Relaxed surfaces of CsAlTe2 (I4/mcm)

Miller indices refer to the conventional cell with roughly a = 9.1 Å, c = 7.1 Å. A slab's termination, or an adsorbate's site, needn't be the most stable one. Unless it was free, the lattice is the bulk crystal's, which may come from another functional.

A (110) slab (4 Al, 4 Cs and 8 Te atoms), relaxed in r2SCAN+rVV10:
16
Lattice="7.1047 0 0 3.5523 6.4146 0 0 0 29.2092" pbc="T T F"
Cs 1.776 0 8.429
Te 7.105 3.207 9.418
Te 3.56 1.238 11.397
Al 5.328 3.205 11.405
Al 8.881 3.21 11.405
Te 3.544 5.177 11.397
Te 7.105 3.207 13.375
Cs 1.776 0 14.595
Cs 5.328 0 14.614
Te 3.552 3.207 15.834
Te 7.113 1.238 17.812
Al 1.776 3.205 17.805
Al 5.329 3.21 17.805
Te 7.097 5.177 17.812
Te 3.552 3.207 19.791
Cs 5.328 0 20.78

A (301) slab (8 Al, 8 Cs and 16 Te atoms), relaxed in r2SCAN+rVV10:
32
Lattice="9.0716 0 0 4.5358 11.5821 0 0 0 27.2987" pbc="T T F"
Cs 4.243 7.136 7.76
Te 5.884 0.786 8.137
Te 9.907 7.848 8.957
Al 9.523 10.26 9.281
Te 3.169 3.925 9.586
Cs 9.127 1.222 10.005
Al 4.574 1.793 10.21
Te 7.763 11.196 10.91
Te 5.921 7.1 11.028
Cs 9.078 4.846 11.417
Al 4.53 4.943 11.645
Te 5.983 2.786 12.199
Te 12.19 10.328 12.371
Cs 9.061 8.161 12.842
Al 4.519 8.172 12.992
Te 3.114 5.994 13.622
Te 1.422 2.035 13.677
Al 4.553 11.439 14.307
Cs 9.082 11.451 14.457
Te 5.953 9.284 14.928
Te 7.624 5.244 15.099
Al 9.078 3.087 15.654
Cs 4.529 3.184 15.882
Te 7.687 0.929 16.27
Te 10.381 8.416 16.388
Al 9.034 6.236 17.089
Cs 4.48 6.808 17.294
Te 10.439 4.105 17.713
Al 8.62 9.352 18.017
Te 3.701 0.182 18.341
Te 7.723 7.244 19.162
Cs 9.365 0.894 19.539

A (201) slab (12 Al, 12 Cs and 24 Te atoms), relaxed in r2SCAN+rVV10:
48
Lattice="9.0716 0 0 0 16.8582 0 0 0 26.382" pbc="T T F"
Cs 0.249 8.167 8.062
Cs 4.287 16.597 8.062
Te 3.209 5.115 8.231
Te 1.327 13.544 8.231
Te 0.894 1.212 8.331
Te 3.641 9.641 8.331
Al 4.214 7.344 8.99
Al 0.322 15.773 8.99
Cs 0.008 4.55 10.112
Cs 4.528 12.979 10.112
Te 5.959 2.236 10.194
Te 7.648 10.665 10.194
Al 4.538 4.418 10.429
Al 9.069 12.847 10.429
Te 6.007 6.643 10.699
Te 7.6 15.072 10.699
Te 1.36 7.684 11.943
Te 3.176 16.113 11.943
Cs 0.012 1.502 12.159
Cs 4.524 9.931 12.159
Al 4.526 1.517 12.294
Al 0.01 9.946 12.294
Te 3.104 3.749 12.539
Te 1.432 12.179 12.539
Te 7.64 4.68 13.843
Te 5.967 13.109 13.843
Al 9.061 6.912 14.088
Al 4.546 15.341 14.088
Cs 4.548 6.927 14.223
Cs 9.06 15.357 14.223
Te 5.896 0.745 14.439
Te 7.712 9.174 14.439
Te 1.471 1.786 15.683
Te 3.065 10.215 15.683
Al 0.002 4.011 15.953
Al 4.533 12.44 15.953
Te 1.423 6.193 16.188
Te 3.112 14.622 16.188
Cs 4.544 3.879 16.27
Cs 9.064 12.308 16.27
Al 8.749 1.086 17.392
Al 4.858 9.515 17.392
Te 5.43 7.217 18.051
Te 8.177 15.646 18.051
Te 7.745 3.314 18.151
Te 5.862 11.743 18.151
Cs 4.785 0.262 18.32
Cs 8.822 8.691 18.32

A (211) slab (6 Al, 6 Cs and 12 Te atoms), relaxed in r2SCAN+rVV10:
24
Lattice="7.3325 0 0 2.1696 11.3165 0 0 0 25.1876" pbc="T T F"
Cs 6.804 4.589 7.981
Te 4.853 11.192 8.564
Te 8.337 8.257 8.66
Al 7.289 10.486 8.915
Te 2.915 4.237 9.275
Te 6.237 1.339 9.748
Cs 4.76 7.428 9.793
Al 3.642 1.837 10.05
Cs 2.996 9.975 11.661
Al 1.974 4.398 11.771
Te 6.697 4.859 11.977
Te 2.805 1.996 12.549
Te 6.697 9.321 12.638
Te 2.805 6.458 13.211
Al 7.528 6.918 13.417
Cs 6.506 1.342 13.526
Al 5.86 9.479 15.137
Cs 4.743 3.889 15.394
Te 3.265 9.978 15.44
Te 6.587 7.08 15.913
Al 2.214 0.831 16.272
Te 1.166 3.06 16.527
Te 4.649 0.125 16.623
Cs 2.698 6.728 17.207

A (312) slab (10 Al, 10 Cs and 20 Te atoms), relaxed in r2SCAN+rVV10:
40
Lattice="7.3325 0 0 0.4487 17.8635 0 0 0 27.5391" pbc="T T F"
Cs 1.59 16.318 7.957
Te 0.773 12.696 8.695
Te 5.066 15.982 9.152
Te 2.745 2.122 9.304
Te 6.588 5.007 9.787
Al 6.208 13.78 9.812
Cs 3.215 9.773 9.886
Al 1.703 4.267 9.994
Cs 6.523 1.134 10.224
Te 2.794 6.247 11.242
Te 6.714 9.132 11.332
Al 0.189 6.653 11.631
Al 4.082 15.624 11.631
Te 4.928 13.096 11.932
Te 1.492 15.992 11.908
Cs 1.326 12.093 12.543
Cs 4.708 3.212 12.578
Te 1.066 2.379 13.416
Te 4.96 17.332 13.415
Al 2.355 17.751 13.733
Al 5.875 8.762 13.806
Te 6.715 6.271 14.123
Te 3.269 9.182 14.124
Cs 3.073 5.438 14.961
Cs 6.904 14.42 14.996
Te 6.738 10.521 15.632
Te 3.302 13.417 15.607
Al 0.26 1.997 15.908
Al 4.147 10.889 15.908
Te 1.516 17.381 16.208
Te 4.987 2.403 16.297
Cs 1.258 7.516 17.315
Al 6.079 4.383 17.545
Al 2.022 12.733 17.727
Cs 5.015 16.74 17.653
Te 1.193 3.643 17.752
Te 5.036 6.528 18.235
Te 3.164 10.531 18.388
Te 7.457 13.817 18.844
Cs 6.64 10.196 19.583

A (411) slab (10 Al, 10 Cs and 20 Te atoms), relaxed in r2SCAN+rVV10:
40
Lattice="11.5226 0 0 3 12.0714 0 0 0 26.7295" pbc="T T F"
Te 5.463 1.925 8.25
Cs 11.617 5.219 8.468
Te 1.116 1.124 8.578
Al 5.686 4.236 9.335
Te 7.665 5.718 9.501
Cs 9.21 2.292 9.672
Al 3.257 2.04 9.751
Te 3.315 4.662 10.246
Te 4.016 9.043 10.203
Al 4.087 11.626 10.715
Te 11.232 8.102 10.768
Cs 9.931 11.701 10.868
Cs 7.642 9.002 11.609
Al 13.468 9.101 11.802
Te 3.276 0.515 11.902
Te 13.439 11.733 12.251
Te 11.287 3.895 12.377
Te 6.854 2.859 12.774
Cs 5.456 6.501 12.77
Al 11.214 6.499 12.887
Al 9.07 3.868 13.843
Cs 3.305 3.866 13.96
Te 1.907 7.509 13.956
Te 8.997 6.472 14.352
Te 9.844 10.705 14.478
Te 5.485 9.852 14.827
Al 6.816 1.266 14.927
Cs 1.119 1.365 15.121
Cs 13.353 10.737 15.862
Te 9.052 2.266 15.962
Al 7.674 10.812 16.014
Te 4.745 1.324 16.527
Te 5.446 5.705 16.483
Al 5.504 8.327 16.978
Cs 11.073 8.075 17.057
Te 12.619 4.649 17.228
Al 3.075 6.131 17.395
Te 7.645 9.243 18.151
Cs 8.667 5.148 18.262
Te 3.298 8.443 18.479

A (111) slab (10 Al, 10 Cs and 20 Te atoms), relaxed in r2SCAN+rVV10 with the first 14 atoms held:
40
Lattice="11.5226 0 0 -4.3806 10.6574 0 0 0 28.2828" pbc="T T F"
Te 4.661 0.737 12.675
Al -1.095 4.595 12.951
Cs 4.666 4.595 12.951
Cs -3.285 9.924 12.951
Al 2.476 9.924 12.951
Te 1.1 3.124 13.228
Te 8.232 3.687 14.141
Te -1.09 6.97 14.141
Te 6.042 7.534 15.055
Al 4.666 0.734 15.332
Cs 10.427 0.734 15.332
Cs 2.476 6.063 15.332
Al 8.237 6.063 15.332
Te 2.481 9.92 15.608
Te 5.376 0.262 8.172
Cs 4.168 8.797 8.494
Al 3.428 1.566 8.934
Te 1.047 0.722 9.432
Te 3.305 4.089 9.431
Cs 7.068 3.012 10.264
Te -1.026 4.552 10.325
Cs -0.909 8.308 10.26
Al 1.126 3.11 10.524
Te 6.815 7.016 10.856
Te 9.11 0.146 11.906
Te 2.518 7.505 11.906
Al 5.033 8.209 12.134
Al 2.109 2.448 16.149
Te 4.624 3.153 16.377
Te -1.968 10.511 16.376
Te 0.327 3.641 17.427
Al 6.016 7.547 17.759
Cs 8.051 2.349 18.023
Te 8.168 6.105 17.958
Cs 0.074 7.645 18.018
Te 3.837 6.568 18.852
Te 6.095 9.936 18.851
Al 3.714 9.092 19.349
Cs 2.974 1.861 19.789
Te 1.766 10.396 20.111

A (100) slab (6 Al, 6 Cs and 12 Te atoms), relaxed in r2SCAN+rVV10:
24
Lattice="7.1047 0 0 0 9.0716 0 0 0 28.2466" pbc="T T F"
Te 0 1.376 8.203
Te 3.552 7.696 8.203
Al 1.776 0 9.588
Al 5.328 0 9.588
Cs 1.776 4.536 9.611
Cs 5.328 4.536 9.611
Te 3.552 1.423 10.994
Te 0 7.649 10.994
Te 0 3.143 12.721
Te 3.552 5.929 12.721
Cs 1.776 0 14.123
Cs 5.328 0 14.123
Al 1.776 4.536 14.123
Al 5.328 4.536 14.123
Te 3.552 3.143 15.526
Te 0 5.929 15.526
Te 0 1.423 17.253
Te 3.552 7.649 17.253
Cs 1.776 4.536 18.635
Cs 5.328 4.536 18.635
Al 1.776 0 18.659
Al 5.328 0 18.659
Te 3.552 1.376 20.043
Te 0 7.696 20.043

A (112) slab (8 Al, 8 Cs and 16 Te atoms), relaxed in r2SCAN+rVV10 with the first 12 atoms held:
32
Lattice="7.3325 0 0 0 12.8292 0 0 0 28.8105" pbc="T T F"
Te 4.535 9.622 12.255
Al 1.945 3.207 12.851
Al 1.945 9.622 12.851
Te 6.688 3.207 13.448
Cs 4.751 0 14.405
Cs 4.751 6.415 14.405
Te 1.085 7.646 14.405
Te 1.085 11.598 14.405
Te 2.814 3.207 15.363
Al 0.224 3.207 15.959
Al 0.224 9.622 15.959
Te 4.967 9.622 16.555
Cs 1.029 12.814 7.671
Te 4.553 11.264 8.05
Te 5.908 3.08 8.761
Al 3.478 10.232 9.991
Al 3.986 3.137 10.279
Te 0.994 9.723 10.368
Cs 6.597 6.339 10.655
Cs 6.437 0.066 11.096
Te 2.725 1.154 11.347
Te 2.846 5.186 11.343
Te 6.656 1.229 17.468
Te 6.777 5.261 17.464
Cs 3.065 6.349 17.715
Cs 2.905 0.075 18.156
Te 1.176 9.52 18.442
Al 5.516 3.277 18.531
Al 6.024 9.012 18.819
Te 3.594 3.334 20.05
Te 4.949 7.98 20.761
Cs 1.14 6.43 21.139

A (001) slab (6 Al, 6 Cs and 12 Te atoms), relaxed in r2SCAN+rVV10:
24
Lattice="9.0716 0 0 0 9.0716 0 0 0 27.037" pbc="T T F"
Te 5.305 0.575 7.919
Te 0.769 3.961 7.919
Cs 0.053 0.251 8.89
Cs 4.589 4.285 8.89
Al 4.846 0.198 10.277
Al 0.31 4.338 10.277
Te 3.137 1.404 11.786
Te 7.673 3.132 11.786
Te 1.475 6.014 11.832
Te 6.011 7.594 11.832
Cs 0 0.031 13.518
Cs 4.536 4.505 13.518
Al 0 4.601 13.518
Al 4.536 9.006 13.518
Te 7.597 6.014 15.205
Te 3.061 7.594 15.205
Te 5.934 1.404 15.251
Te 1.399 3.132 15.251
Al 4.226 0.198 16.76
Al 8.762 4.338 16.76
Cs 9.018 0.251 18.147
Cs 4.482 4.285 18.147
Te 3.767 0.575 19.118
Te 8.302 3.961 19.118

A (201) slab (12 Al, 12 Cs and 24 Te atoms), relaxed in r2SCAN+rVV10 with the first 24 atoms held:
48
Lattice="9.0716 0 0 0 16.8582 0 0 0 28.2936" pbc="T T F"
Te 1.397 1.689 12.013
Te 3.138 10.118 12.013
Al 0 3.938 12.235
Cs 4.536 3.938 12.235
Cs 0 12.367 12.235
Al 4.536 12.367 12.235
Te 1.397 6.187 12.457
Te 3.138 14.616 12.457
Te 5.933 7.124 13.925
Te 7.674 15.553 13.925
Al 0 0.944 14.147
Cs 4.536 0.944 14.147
Cs 0 9.373 14.147
Al 4.536 9.373 14.147
Te 7.674 3.193 14.369
Te 5.933 11.622 14.369
Te 3.138 4.13 15.836
Te 1.397 12.559 15.836
Cs 0 6.379 16.058
Al 4.536 6.379 16.058
Al 0 14.808 16.058
Cs 4.536 14.808 16.058
Te 1.397 0.199 16.28
Te 3.138 8.628 16.28
Cs 0.198 2.134 8.096
Te 3.141 16.026 8.235
Te 3.543 3.7 8.424
Al 4.131 1.391 9.024
Cs 4.507 7.355 9.826
Te 5.912 13.023 10.068
Te 7.556 4.663 10.174
Al 4.587 15.244 10.346
Cs 9.056 15.472 10.269
Te 7.816 9.184 10.387
Te 6 0.66 10.635
Al 8.554 6.915 10.91
Al 5.053 3.402 17.384
Te 7.607 9.656 17.658
Te 5.791 1.133 17.906
Al 9.02 11.93 17.947
Cs 4.551 11.703 18.025
Te 6.051 5.654 18.12
Te 7.695 14.152 18.226
Cs 0.029 2.962 18.468
Al 0.404 8.925 19.27
Te 0.993 6.616 19.87
Te 1.395 11.149 20.059
Cs 4.338 8.183 20.197
